Relaxed structures: Fm-3m Co2MnSi(211) on C2/m As2Te3(100)

1 cell of Co2MnSi(211) on 1 of As2Te3(100), with [01-1] along [010]; the film is strained by +3.8% and +2.1% in the plane and −3.2% along its normal. The learned potential PET-MAD placed the film on the substrate, for up to three pairs of terminations. DFT then relaxed up to 6 Å on each side of the interface, with the rest of the substrate held and the rest of the film rigid, and the same atoms of each slab alone.

The interface (16 As, 22 Co, 11 Mn, 11 Si and 24 Te atoms), relaxed in r2SCAN+rVV10:
84
Lattice="4.0217 0 0 0 10.0225 0 0 0 53.76" pbc="T T F"
Te 2.009 5.13 6.641
As 4.021 6.503 7.841
Te 4.013 1.828 8.055
As 2.002 3.485 9.181
Te 2.004 8.779 9.489
Te 4.019 5.363 10.205
As 4.012 0.605 10.517
Te 2.004 2.265 11.636
As 2.011 7.554 11.812
Te 0 8.959 13.019
Te 0 4.615 14.01
As 2.011 6.02 15.217
Te 2.011 1.298 15.393
As 0 2.949 16.502
Te 0 8.182 16.772
Te 2.011 4.8 17.56
As 2.011 0.011 17.829
Te 0 1.662 18.939
As 0 6.962 19.114
Te 2.011 8.367 20.321
Te 2.011 4.023 21.313
As 0 5.428 22.52
Te 0 0.706 22.696
As 2.011 2.357 23.805
Te 2.011 7.59 24.075
Te 0 4.208 24.862
As 0 9.442 25.132
Te 2.011 1.07 26.241
As 2.011 6.37 26.417
Te 0 7.775 27.624
Te 0 3.431 28.616
Te 1.939 0.02 29.794
As 1.597 5.151 29.932
As 3.951 1.794 30.771
Te 3.977 6.716 31.494
Te 1.979 3.501 32.027
As 1.711 8.737 32.142
Te 0.002 0.403 33.493
As 0.019 3.561 34.195
Te 2.16 6.768 34.919
Co 0.127 2.447 36.136
Mn 0.153 5.001 36.066
Co 0.148 7.555 36.242
Si 0.155 10.001 36.271
Co 2.165 0.878 37.237
Si 2.155 3.298 37.231
Mn 2.159 8.466 37.174
Co 2.161 5.849 37.276
Co 0.149 4.152 38.338
Mn 0.152 1.663 38.386
Si 0.148 6.678 38.38
Co 0.147 9.195 38.42
Co 2.159 2.502 39.489
Mn 2.158 4.988 39.478
Co 2.157 7.5 39.471
Si 2.157 10.017 39.483
Co 0.145 0.78 40.616
Si 0.145 3.307 40.598
Co 0.146 5.822 40.583
Mn 0.145 8.307 40.609
Mn 2.155 1.612 41.727
Co 2.155 4.117 41.727
Si 2.155 6.623 41.727
Co 2.155 9.129 41.727
Co 0.144 2.447 42.828
Mn 0.144 4.953 42.828
Co 0.144 7.458 42.828
Si 0.144 9.964 42.828
Co 2.155 0.776 43.928
Si 2.155 3.282 43.928
Co 2.155 5.788 43.928
Mn 2.155 8.293 43.928
Mn 0.144 1.612 45.029
Co 0.144 4.117 45.029
Si 0.144 6.623 45.029
Co 0.144 9.129 45.029
Co 2.155 2.447 46.13
Mn 2.155 4.953 46.13
Co 2.155 7.458 46.13
Si 2.155 9.964 46.13
Co 0.144 0.776 47.231
Si 0.144 3.282 47.231
Co 0.144 5.788 47.231
Mn 0.144 8.293 47.231

The strained slab of Fm-3m Co2MnSi(211) alone (22 Co, 11 Mn and 11 Si atoms), relaxed in r2SCAN+rVV10:
44
Lattice="4.0217 0 0 0 10.0225 0 0 0 25.6" pbc="T T F"
Co 0.072 2.442 7.237
Mn 0.072 5.032 7.164
Co 0.072 7.588 7.21
Si 0.072 0.028 7.394
Co 2.083 0.935 8.246
Si 2.083 3.376 8.324
Co 2.083 5.914 8.274
Mn 2.083 8.427 8.275
Co 0.072 4.197 9.421
Si 0.072 6.718 9.418
Mn 0.072 1.705 9.462
Co 0.072 9.228 9.492
Mn 2.083 5.043 10.533
Co 2.083 7.54 10.544
Si 2.083 0.051 10.553
Co 2.083 2.544 10.563
Co 0.072 0.829 11.7
Si 0.072 3.359 11.67
Co 0.072 5.869 11.651
Mn 0.072 8.348 11.687
Mn 2.083 1.666 12.8
Co 2.083 4.172 12.8
Si 2.083 6.678 12.8
Co 2.083 9.183 12.8
Co 0.072 2.502 13.901
Mn 0.072 5.007 13.901
Co 0.072 7.513 13.901
Si 0.072 10.018 13.901
Co 2.083 0.831 15.002
Si 2.083 3.337 15.002
Co 2.083 5.842 15.002
Mn 2.083 8.348 15.002
Mn 0.072 1.666 16.102
Co 0.072 4.172 16.102
Si 0.072 6.678 16.102
Co 0.072 9.183 16.102
Co 2.083 2.502 17.203
Mn 2.083 5.007 17.203
Co 2.083 7.513 17.203
Si 2.083 10.018 17.203
Co 0.072 0.831 18.304
Si 0.072 3.337 18.304
Co 0.072 5.842 18.304
Mn 0.072 8.348 18.304
